Relaxed structures from a DFT study of Si on As's site at the As core of the Frank partial of vacancy type in GaAs (F-43m)

They can include metastable forms and reference structures, such as a clean host or a free molecule. Learned potentials proposed many of the starting structures, and made any amorphous part.

The defect in the dipole's cell (As307Ga308Si, charge -1), relaxed in r2SCAN:
616
Lattice="21.3215 -21.2769 -1.8854 20.0624 21.2769 1.9412 0 0 16.0337" pbc="T T T"
As 23.97 -11.876 0.049
Ga 26.29 -11.043 0.027
As 26.292 -8.584 0.032
Ga 28.539 -7.616 0.006
As 33.069 -7.457 0.031
Ga 7.869 -6.628 0.04
As 28.513 -5.207 0.021
Ga 24.008 -4.543 0.041
As 7.921 -4.163 0.026
Ga 30.556 -3.881 0.034
As 35.279 -3.736 0.049
Ga 10.287 -3.594 -0.046
Ga 3.356 -2.958 0.027
As 24.103 -2.109 0.039
Ga 29.543 -1.698 0.035
Ga 26.365 -1.224 0.022
As 3.496 -0.473 0.041
As 37.71 -0.355 0.049
As 19.106 -18.343 0.091
Ga 21.495 -17.582 0.092
As 21.584 -15.118 0.072
Ga 23.943 -14.341 0.058
Ga 16.946 -14.099 0.077
As 17.001 -11.634 0.07
Ga 19.347 -10.947 0.065
Ga 12.431 -10.398 0.079
As 19.378 -8.497 0.063
As 12.446 -7.948 0.09
Ga 21.7 -7.753 0.053
Ga 14.811 -7.381 0.06
Ga 35.272 -6.263 0.05
As 21.708 -5.308 0.053
As 14.842 -4.951 0.058
Ga 17.186 -4.325 0.068
Ga 37.638 -2.852 0.055
As 17.249 -1.907 0.092
Ga 19.559 -1.173 0.071
Ga 12.676 -0.608 0.087
Ga 14.949 2.114 0.212
As 12.599 1.732 0.87
Ga 9.474 7.561 1.781
As 7.361 6.178 1.936
As 14.091 7.653 1.921
As 9.534 10.022 1.873
As 16.306 11.024 1.948
Ga 11.684 11.33 1.91
Ga 27.464 -14.295 2.033
As 27.475 -11.791 2.038
Ga 29.688 -10.627 2.013
As 29.761 -8.162 2.03
Ga 25.151 -7.767 2.039
Ga 31.893 -6.786 2.039
As 25.152 -5.316 2.041
Ga 27.411 -4.387 2.025
As 31.889 -4.275 2.039
As 4.507 -3.835 2.031
Ga 6.899 -3.167 2.029
Ga 34.055 -2.935 2.046
As 27.73 -1.955 2.029
Ga 22.996 -1.249 2.049
As 7.171 -0.655 2.022
As 34.065 -0.305 2.04
Ga 4.817 0.309 2.02
Ga 31.874 0.995 2.029
As 22.99 1.179 2.044
Ga 25.296 1.954 2.032
As 4.971 2.813 2.008
As 32.156 3.478 2.021
Ga 7.382 3.596 2.009
Ga 34.541 4.033 2.023
As 25.302 4.361 2.022
As 18.537 4.522 2.041
Ga 27.646 4.93 2.02
Ga 20.823 5.303 2.025
As 34.652 6.52 2.013
As 27.725 7.362 2.004
As 20.845 7.742 1.991
Ga 30.103 7.87 2.007
Ga 23.159 8.482 1.996
Ga 16.335 8.581 1.96
As 30.125 10.325 1.999
As 23.188 10.925 1.981
Ga 25.528 11.61 1.987
Ga 18.611 11.865 1.963
As 25.565 14.055 1.976
As 18.636 14.321 1.954
Ga 20.976 15.104 1.965
As 21.044 17.563 1.959
As 22.681 -18.409 2.102
Ga 17.938 -17.491 2.094
As 25.12 -15.151 2.066
As 18.063 -15.011 2.08
Ga 20.425 -14.278 2.077
As 20.48 -11.814 2.068
As 13.548 -11.335 2.072
Ga 22.816 -11.046 2.056
Ga 15.9 -10.712 2.074
As 22.842 -8.587 2.053
As 15.922 -8.263 2.074
As 8.961 -7.562 2.053
Ga 18.268 -7.62 2.068
Ga 11.311 -6.954 2.063
As 18.294 -5.184 2.072
As 11.322 -4.476 2.063
Ga 20.607 -4.453 2.061
Ga 13.73 -4.11 2.068
As 20.691 -2.017 2.064
As 13.703 -1.715 2.072
Ga 16.077 -1.077 2.081
Ga 38.951 0.453 2.051
As 16.254 1.316 2.09
Ga 18.519 2.092 2.061
Ga 13.992 5.257 2.121
As 11.57 4.739 2.524
As 12.742 1.495 3.385
As 10.85 6.877 3.659
Ga 12.895 8.276 3.902
As 12.89 10.71 3.921
As 15.147 14.248 3.942
As 17.501 17.598 3.948
As 19.967 20.875 3.949
Ga 26.277 -11.042 4.044
As 26.283 -8.581 4.046
As 12.449 -7.934 4.045
Ga 28.515 -7.583 4.026
As 33.074 -7.469 4.041
As 28.5 -5.184 4.037
Ga 24.013 -4.546 4.049
Ga 30.554 -3.878 4.041
As 35.279 -3.737 4.048
Ga 3.357 -2.961 4.028
Ga 29.542 -1.696 4.018
Ga 26.369 -1.229 4.045
As 3.501 -0.477 4.001
Ga 1.164 0.393 3.996
As 30.534 0.501 4.038
Ga 35.359 0.516 4.036
As 26.4 1.152 4.045
Ga 21.859 2.018 4.049
Ga 15.037 2.109 4.026
As 8.554 2.607 4.043
As 35.617 3.048 4.032
Ga 3.754 3.646 3.995
As 28.736 4.119 4.043
As 21.915 4.452 4.036
Ga 31.124 4.483 4.038
Ga 24.22 5.194 4.042
Ga 17.429 5.345 4.043
As 31.211 6.94 4.017
Ga 33.576 7.484 4.02
As 24.272 7.624 4
As 17.438 7.779 3.984
Ga 26.612 8.28 3.987
Ga 19.734 8.586 3.996
As 26.643 10.713 3.986
As 19.748 11.034 3.974
Ga 29.018 11.257 3.999
Ga 15.129 11.77 3.951
Ga 22.075 11.798 3.982
As 22.121 14.254 3.972
Ga 24.476 14.971 3.982
Ga 17.465 15.128 3.956
Ga 19.872 18.398 3.957
As 19.107 -18.344 4.102
Ga 21.496 -17.586 4.107
As 21.582 -15.121 4.085
Ga 23.94 -14.345 4.074
Ga 16.945 -14.105 4.083
As 23.963 -11.879 4.063
As 17.002 -11.64 4.075
Ga 19.348 -10.949 4.073
Ga 12.438 -10.386 4.06
As 19.381 -8.499 4.07
Ga 21.703 -7.756 4.06
Ga 14.813 -7.366 4.086
Ga 7.862 -6.633 4.059
Ga 35.274 -6.265 4.056
As 21.712 -5.31 4.061
As 14.838 -4.931 4.096
Ga 17.187 -4.323 4.078
As 7.902 -4.163 4.062
Ga 37.637 -2.851 4.062
As 24.107 -2.112 4.054
As 17.244 -1.904 4.068
Ga 19.557 -1.167 4.057
Ga 12.708 -0.791 4.137
As 37.707 -0.354 4.053
Ga 8.246 0.102 4.147
As 19.561 1.264 4.091
As 15.169 4.504 4.083
Ga 10.274 -3.644 4.174
Ga 11.027 3.093 4.245
As 10.353 -1.226 4.824
Ga 28.614 1.829 4.799
Ga 9.562 7.32 5.785
As 9.599 9.873 5.831
As 7.35 6.142 5.9
As 13.994 7.526 5.936
Ga 11.684 11.308 5.924
Ga 27.498 -14.315 6.047
As 27.489 -11.806 6.035
Ga 29.717 -10.669 5.956
As 29.774 -8.19 6.003
Ga 31.891 -6.783 6.037
Ga 27.41 -4.378 6.046
As 31.889 -4.269 6.045
As 4.471 -3.85 6.043
As 27.749 -1.95 6.046
As 34.125 -0.336 6.049
Ga 4.667 0.331 6.032
Ga 31.934 0.874 6.04
Ga 25.223 1.914 6.039
As 4.954 2.816 6
As 32.153 3.414 6.03
Ga 7.382 3.59 6.02
Ga 34.527 4.023 6.035
As 25.343 4.343 6.028
Ga 27.672 5.064 6.025
Ga 20.807 5.292 6.041
As 34.65 6.51 6.026
As 27.711 7.461 6.012
As 20.858 7.735 5.997
Ga 30.107 7.889 6.015
Ga 16.249 8.515 5.978
Ga 23.169 8.483 6.002
As 30.133 10.34 6.007
As 23.189 10.924 5.989
As 16.282 10.979 5.96
Ga 25.534 11.589 5.996
Ga 18.591 11.843 5.974
As 25.564 14.04 5.99
As 18.627 14.306 5.963
Ga 20.97 15.096 5.972
As 21.043 17.558 5.962
As 22.693 -18.408 6.115
Ga 17.936 -17.49 6.102
As 25.139 -15.152 6.075
As 18.06 -15.01 6.09
Ga 20.422 -14.277 6.086
As 20.478 -11.813 6.078
As 13.538 -11.314 6.078
Ga 22.813 -11.043 6.067
Ga 15.898 -10.726 6.08
As 22.841 -8.585 6.065
As 15.924 -8.282 6.079
Ga 25.149 -7.762 6.051
As 8.974 -7.57 6.062
Ga 18.267 -7.625 6.076
Ga 11.361 -7.088 6.079
As 25.152 -5.311 6.054
As 18.29 -5.191 6.079
As 11.41 -4.663 6.087
Ga 20.602 -4.459 6.066
Ga 13.745 -4.01 6.105
Ga 6.841 -3.171 6.067
Ga 34.07 -2.951 6.054
As 20.662 -2.025 6.068
As 13.852 -1.565 6.149
Ga 22.972 -1.26 6.055
Ga 16.201 -1.035 6.091
As 6.925 -0.641 6.086
Ga 38.96 0.451 6.059
As 22.945 1.168 6.05
As 16.055 1.369 6.134
Ga 18.386 2.108 6.079
As 18.507 4.535 6.068
Ga 13.896 5.077 6.068
As 12.109 3.436 6.374
Ga 28.614 1.831 7.273
As 10.383 -1.193 7.354
As 10.707 6.855 7.842
Ga 12.828 8.198 7.934
As 12.874 10.661 7.933
Ga 26.29 -11.042 8.044
As 26.292 -8.583 8.049
Ga 28.539 -7.616 8.023
As 33.069 -7.456 8.047
As 28.513 -5.207 8.038
Ga 10.286 -3.625 8.001
Ga 3.355 -2.957 8.049
Ga 26.365 -1.224 8.038
Ga 8.323 0.186 7.983
Ga 1.163 0.395 8.035
As 30.533 0.501 8.038
As 26.4 1.156 8.034
As 8.587 2.812 8.049
As 35.617 3.045 8.039
Ga 3.775 3.647 8.008
As 28.736 4.125 8.012
As 21.923 4.45 8.039
Ga 31.124 4.484 8.018
Ga 24.226 5.193 8.014
As 31.211 6.941 8.018
Ga 33.572 7.498 8.024
As 24.27 7.623 8.012
As 17.447 7.78 7.98
Ga 26.61 8.277 8.033
Ga 19.741 8.584 7.991
As 26.64 10.709 8.012
As 19.749 11.032 7.98
Ga 29.012 11.253 8.011
Ga 15.109 11.756 7.955
Ga 22.074 11.794 7.99
As 15.141 14.243 7.95
As 22.111 14.248 7.98
Ga 24.462 14.959 7.988
Ga 17.462 15.127 7.963
As 17.503 17.599 7.955
Ga 19.878 18.401 7.965
As 19.992 20.879 7.956
As 19.106 -18.343 8.108
Ga 21.496 -17.582 8.111
As 21.585 -15.118 8.089
Ga 23.944 -14.341 8.077
Ga 16.947 -14.099 8.094
As 23.971 -11.876 8.066
As 17.001 -11.635 8.088
Ga 19.347 -10.947 8.082
Ga 12.431 -10.398 8.094
As 19.379 -8.497 8.08
As 12.446 -7.947 8.109
Ga 21.701 -7.754 8.07
Ga 14.812 -7.383 8.078
Ga 7.868 -6.635 8.064
Ga 35.273 -6.263 8.067
As 21.709 -5.308 8.071
As 14.843 -4.953 8.086
Ga 24.009 -4.544 8.058
Ga 17.188 -4.325 8.085
As 7.917 -4.168 8.055
Ga 30.556 -3.881 8.051
As 35.279 -3.736 8.066
Ga 37.638 -2.852 8.071
As 24.103 -2.11 8.056
As 17.245 -1.907 8.11
Ga 29.543 -1.699 8.051
Ga 19.557 -1.173 8.085
Ga 12.706 -0.6 8.13
As 3.496 -0.472 8.062
As 37.709 -0.355 8.066
Ga 35.36 0.514 8.061
As 19.568 1.258 8.052
Ga 21.864 2.016 8.055
As 15.111 4.522 8.113
Ga 17.385 5.348 8.078
Ga 14.953 2.117 8.235
Ga 10.734 4.339 8.162
As 12.605 1.736 8.901
Ga 9.473 7.565 9.799
As 14.093 7.655 9.938
As 9.534 10.025 9.89
Ga 11.684 11.331 9.927
Ga 29.688 -10.626 10.031
As 29.762 -8.161 10.047
Ga 27.411 -4.387 10.043
As 4.506 -3.835 10.049
As 27.729 -1.955 10.046
Ga 4.827 0.308 10.04
Ga 31.874 0.995 10.047
Ga 25.296 1.954 10.048
As 4.975 2.814 10.027
As 32.156 3.478 10.038
Ga 7.388 3.6 10.045
Ga 34.541 4.033 10.04
As 25.301 4.361 10.039
Ga 27.646 4.929 10.036
Ga 20.825 5.304 10.041
As 7.362 6.181 9.953
As 34.652 6.52 10.03
As 27.725 7.362 10.021
As 20.846 7.743 10.008
Ga 30.103 7.869 10.024
Ga 23.159 8.482 10.013
Ga 16.337 8.584 9.977
As 30.125 10.324 10.016
As 23.188 10.925 9.999
As 16.307 11.026 9.965
Ga 25.528 11.608 10.006
Ga 18.612 11.866 9.98
As 25.564 14.054 9.996
As 18.636 14.322 9.971
Ga 20.977 15.105 9.982
As 21.044 17.564 9.975
As 22.683 -18.41 10.119
Ga 17.938 -17.491 10.111
As 25.122 -15.152 10.083
As 18.063 -15.011 10.098
Ga 20.426 -14.278 10.095
Ga 27.465 -14.294 10.051
As 20.48 -11.814 10.085
As 27.475 -11.79 10.056
As 13.547 -11.333 10.088
Ga 22.817 -11.046 10.073
Ga 15.899 -10.711 10.091
As 22.842 -8.587 10.071
As 15.921 -8.261 10.093
Ga 25.152 -7.767 10.056
As 8.959 -7.566 10.074
Ga 18.267 -7.618 10.085
Ga 11.308 -6.95 10.082
Ga 31.893 -6.786 10.056
As 25.152 -5.316 10.059
As 18.292 -5.183 10.09
As 11.312 -4.48 10.108
Ga 20.605 -4.453 10.077
As 31.889 -4.275 10.056
Ga 13.716 -4.099 10.088
Ga 6.899 -3.161 10.063
Ga 34.055 -2.935 10.063
As 20.689 -2.016 10.079
As 13.702 -1.705 10.118
Ga 22.994 -1.249 10.064
Ga 16.073 -1.077 10.102
As 7.172 -0.648 10.066
As 34.065 -0.306 10.057
Ga 38.953 0.453 10.068
As 22.99 1.179 10.061
As 16.259 1.316 10.108
Ga 18.522 2.093 10.078
As 18.539 4.524 10.058
Ga 13.996 5.26 10.141
As 11.575 4.744 10.551
As 12.761 1.499 11.405
As 10.85 6.883 11.676
Ga 12.896 8.278 11.919
As 12.891 10.711 11.938
Ga 28.515 -7.583 12.044
Ga 3.357 -2.961 12.046
Ga 29.541 -1.696 12.036
As 3.503 -0.477 12.018
Ga 1.168 0.392 12.013
Ga 15.043 2.116 12.042
As 35.617 3.048 12.049
Ga 3.757 3.644 12.014
As 31.211 6.94 12.034
Ga 33.575 7.486 12.037
As 24.272 7.623 12.018
As 17.44 7.783 12.001
Ga 26.611 8.279 12.004
Ga 19.735 8.588 12.013
As 26.641 10.71 12.004
As 19.748 11.036 11.991
Ga 29.016 11.256 12.017
Ga 15.129 11.771 11.967
Ga 22.074 11.799 12
As 15.147 14.249 11.959
As 22.119 14.254 11.989
Ga 24.474 14.971 12.002
Ga 17.465 15.129 11.972
As 17.502 17.598 11.965
Ga 19.872 18.398 11.974
As 19.969 20.875 11.966
As 19.108 -18.344 12.119
Ga 21.497 -17.586 12.123
As 21.583 -15.121 12.101
Ga 23.941 -14.345 12.09
Ga 16.945 -14.104 12.099
As 23.963 -11.879 12.08
As 17.001 -11.639 12.092
Ga 26.277 -11.042 12.061
Ga 19.347 -10.948 12.089
Ga 12.437 -10.383 12.077
As 26.283 -8.581 12.063
As 19.379 -8.498 12.087
As 12.446 -7.933 12.064
Ga 21.702 -7.755 12.077
As 33.074 -7.47 12.058
Ga 14.808 -7.358 12.102
Ga 7.851 -6.633 12.076
Ga 35.274 -6.265 12.073
As 21.711 -5.31 12.078
As 28.5 -5.184 12.054
As 14.83 -4.923 12.114
Ga 24.012 -4.546 12.066
Ga 17.179 -4.32 12.095
As 7.901 -4.178 12.079
Ga 30.554 -3.878 12.058
As 35.28 -3.737 12.066
Ga 37.638 -2.851 12.079
As 24.104 -2.112 12.07
As 17.245 -1.902 12.087
Ga 19.555 -1.167 12.073
Ga 26.368 -1.229 12.061
As 37.709 -0.354 12.07
As 30.534 0.501 12.056
Ga 35.36 0.516 12.053
As 26.399 1.152 12.062
As 19.562 1.264 12.108
Ga 21.859 2.018 12.066
As 8.553 2.596 12.056
As 28.736 4.119 12.06
As 15.177 4.51 12.101
As 21.915 4.452 12.053
Ga 31.124 4.483 12.054
Ga 24.22 5.193 12.059
Ga 17.434 5.35 12.061
Ga 10.257 -3.55 12.198
Ga 12.609 -0.796 12.157
Ga 8.375 0.055 12.168
Ga 11.023 3.08 12.252
Si 10.359 -1.228 12.839
Ga 28.613 1.829 12.816
Ga 9.56 7.321 13.802
As 9.599 9.873 13.848
As 7.351 6.141 13.916
Ga 11.684 11.308 13.941
Ga 29.717 -10.67 13.973
As 29.774 -8.19 14.02
Ga 4.681 0.326 14.049
As 4.959 2.813 14.015
As 32.153 3.415 14.047
Ga 7.39 3.586 14.024
As 25.343 4.343 14.045
Ga 27.671 5.064 14.042
As 34.649 6.512 14.043
As 13.994 7.524 13.953
As 27.71 7.461 14.029
As 20.856 7.734 14.014
Ga 30.106 7.89 14.032
Ga 16.248 8.515 13.995
Ga 23.167 8.481 14.02
As 30.132 10.341 14.025
As 23.185 10.92 14.006
As 16.282 10.979 13.977
Ga 25.528 11.584 14.013
Ga 18.59 11.843 13.991
As 25.556 14.032 14.007
As 18.626 14.306 13.98
Ga 20.969 15.096 13.989
As 21.043 17.558 13.979
As 22.693 -18.409 14.131
Ga 17.936 -17.489 14.118
As 25.139 -15.152 14.091
As 18.06 -15.009 14.107
Ga 20.421 -14.277 14.103
Ga 27.498 -14.316 14.061
As 20.478 -11.813 14.094
As 27.49 -11.807 14.052
As 13.536 -11.312 14.095
Ga 22.813 -11.043 14.084
Ga 15.897 -10.723 14.096
As 22.84 -8.584 14.081
As 15.922 -8.28 14.094
Ga 25.149 -7.762 14.068
As 8.974 -7.569 14.076
Ga 18.265 -7.623 14.092
Ga 11.36 -7.075 14.097
Ga 31.891 -6.784 14.054
As 25.152 -5.311 14.071
As 18.287 -5.189 14.094
As 11.4 -4.66 14.083
Ga 20.6 -4.459 14.083
Ga 27.409 -4.378 14.062
As 31.889 -4.269 14.062
Ga 13.727 -3.99 14.12
As 4.473 -3.85 14.058
Ga 6.843 -3.156 14.071
Ga 34.07 -2.951 14.071
As 20.661 -2.025 14.085
As 27.748 -1.95 14.062
As 13.854 -1.549 14.146
Ga 22.971 -1.259 14.072
Ga 16.195 -1.037 14.111
As 6.932 -0.633 14.077
As 34.126 -0.336 14.065
Ga 38.962 0.451 14.076
Ga 31.934 0.874 14.056
As 22.944 1.168 14.068
As 16.057 1.369 14.149
Ga 25.222 1.914 14.056
Ga 18.385 2.108 14.096
Ga 34.526 4.024 14.051
As 18.509 4.535 14.085
Ga 13.897 5.074 14.084
Ga 20.807 5.292 14.058
As 12.108 3.434 14.384
As 10.383 -1.186 15.316
Ga 28.614 1.831 15.29
As 10.707 6.85 15.856
Ga 12.826 8.195 15.949
Ga 8.351 0.165 15.971
Ga 3.775 3.646 16.018
As 28.736 4.126 16.029
Ga 31.124 4.484 16.035
Ga 24.225 5.192 16.032
As 31.211 6.942 16.035
Ga 33.571 7.5 16.041
As 24.269 7.622 16.029
As 17.446 7.779 15.997
Ga 26.609 8.276 16.05
Ga 19.739 8.583 16.008
As 12.873 10.66 15.95
As 26.639 10.707 16.029
As 19.748 11.031 15.997
Ga 29.011 11.256 16.027
Ga 15.108 11.755 15.973
Ga 22.072 11.793 16.006
As 15.141 14.242 15.968
As 22.11 14.247 15.997
Ga 24.46 14.961 16.003
Ga 17.462 15.127 15.98
As 17.503 17.599 15.972
Ga 19.879 18.401 15.982
As 19.994 20.879 15.973
Ga 1.164 0.394 16.053
As 30.533 0.501 16.055
Ga 35.36 0.514 16.078
As 26.4 1.156 16.051
As 19.568 1.258 16.07
Ga 21.863 2.015 16.073
As 8.589 2.803 16.057
As 35.617 3.045 16.056
As 21.923 4.45 16.057
As 15.111 4.519 16.129
Ga 17.384 5.347 16.094
Ga 10.725 4.33 16.168
